Relaxed crystal structures

CaSn2O3 (Pnma), relaxed in HSE06:
{"group": "Pnma", "cell": {"a": 5.752, "b": 14.432, "c": 5.487}, "sites": [["Ca", "4c", 0.2318, 0.25, 0.0343], ["Sn", "8d", 0.231, 0.609, -0.0023], ["O", "4c", 0.3204, 0.25, 0.6207], ["O", "8d", 0.0027, 0.6471, 0.7222]]}

Ca5Sn3O (I4/mcm), relaxed in HSE06:
{"group": "I4/mcm", "cell": {"a": 8.226, "c": 15.134}, "sites": [["Ca", "4c", 0, 0, 0], ["Ca", "16l", 0.1498, 0.6498, 0.1613], ["Sn", "4a", 0, 0, 0.25], ["Sn", "8h", 0.3759, 0.8759, 0], ["O", "4b", 0, 0.5, 0.25]]}

Ca7Sn3O2 (Cmmm), relaxed in HSE06:
{"group": "Cmmm", "cell": {"a": 4.838, "b": 24.583, "c": 4.774}, "sites": [["Ca", "2a", 0, 0, 0], ["Ca", "4i", 0, 0.1988, 0], ["Ca", "4i", 0, 0.4004, 0], ["Ca", "4j", 0, 0.0966, 0.5], ["Sn", "2c", 0.5, 0, 0.5], ["Sn", "4j", 0, 0.3054, 0.5], ["O", "4i", 0, 0.0978, 0]]}
